Relaxed structures from a DFT study of the Rh2Si-terminated MnP-type RhSi(101) / 2.6 O atoms per nm² / Rh2Si-terminated MnP-type RhSi(101) junction

They can include metastable forms and reference structures, such as a clean host or a free molecule. Learned potentials proposed many of the starting structures, and made any amorphous part.

One of the parted halves (41 Rh and 41 Si atoms), relaxed in r2SCAN with the first 36 atoms held:
82
Lattice="8.9985 0 0 -3.1828 8.7059 0 0 0 37" pbc="T T F"
Si 2.574 2.586 25.045
Si 1.513 5.488 25.045
Si 0.452 8.39 25.045
Si 7.089 0.947 25.521
Si 6.028 3.849 25.521
Si 4.967 6.751 25.521
Rh 4.836 1.768 25.75
Rh 3.775 4.67 25.75
Rh 2.714 7.572 25.75
Rh 0.351 1.773 25.767
Rh -0.71 4.675 25.767
Rh -1.771 7.577 25.767
Rh 6.973 2.549 27.445
Rh 5.912 5.451 27.445
Rh 4.851 8.353 27.445
Rh 2.488 2.554 27.462
Rh 1.427 5.456 27.462
Rh 0.366 8.358 27.462
Si 1.296 0.474 27.691
Si 0.235 3.376 27.691
Si -0.826 6.278 27.691
Si 4.75 1.737 28.167
Si 3.689 4.639 28.167
Si 2.629 7.541 28.167
Si 7.051 0.933 29.229
Si 5.99 3.835 29.229
Si 4.929 6.737 29.229
Si 1.507 2.196 29.705
Si 0.446 5.098 29.705
Si -0.615 8 29.705
Rh 0.315 0.115 29.934
Rh -0.746 3.017 29.934
Rh -1.807 5.919 29.934
Rh 4.828 0.12 29.952
Rh 3.767 3.022 29.952
Rh 2.706 5.924 29.952
Si 4.52 0.188 16.821
Si 3.623 2.789 16.765
Si 2.779 5.963 16.809
Si 8.151 1.426 17.239
Si 6.004 7.096 17.284
Rh 5.82 2.043 17.407
Rh 4.743 5.028 17.388
Rh 3.731 8.03 17.374
Rh 1.426 2.138 17.55
Rh -0.755 7.967 17.562
Rh 0.068 0.038 19.105
Rh -0.937 2.91 19.101
Rh 3.636 2.922 19.131
Rh -2.058 5.861 19.097
Rh 2.43 5.891 19.09
Rh 4.65 0.04 19.176
Si 0.198 6.647 19.25
Si 2.348 0.855 19.278
Si 1.315 3.772 19.25
Si 5.844 2.155 19.771
Si 4.762 4.993 19.772
Si 3.705 7.947 19.788
Si 7.07 4.224 20.845
Si 8.139 1.359 20.874
Si 6.018 7.118 20.863
Si 2.596 2.604 21.331
Si 1.526 5.493 21.338
Si 0.479 8.389 21.351
Rh 1.408 0.514 21.556
Rh 5.937 0.535 21.613
Rh 0.358 3.428 21.573
Rh 4.864 3.417 21.618
Rh -0.715 6.313 21.568
Rh 3.799 6.317 21.569
Rh 3.547 1.295 23.269
Rh 8.079 1.309 23.29
Rh 2.492 4.204 23.27
Rh 7.014 4.208 23.283
Rh 1.434 7.101 23.265
Rh 5.943 7.107 23.276
Si 5.815 2.127 23.509
Si 4.756 5.024 23.501
Si 3.694 7.933 23.5
Si 1.334 0.487 23.978
Si 0.274 3.392 23.981
Si -0.788 6.289 23.98
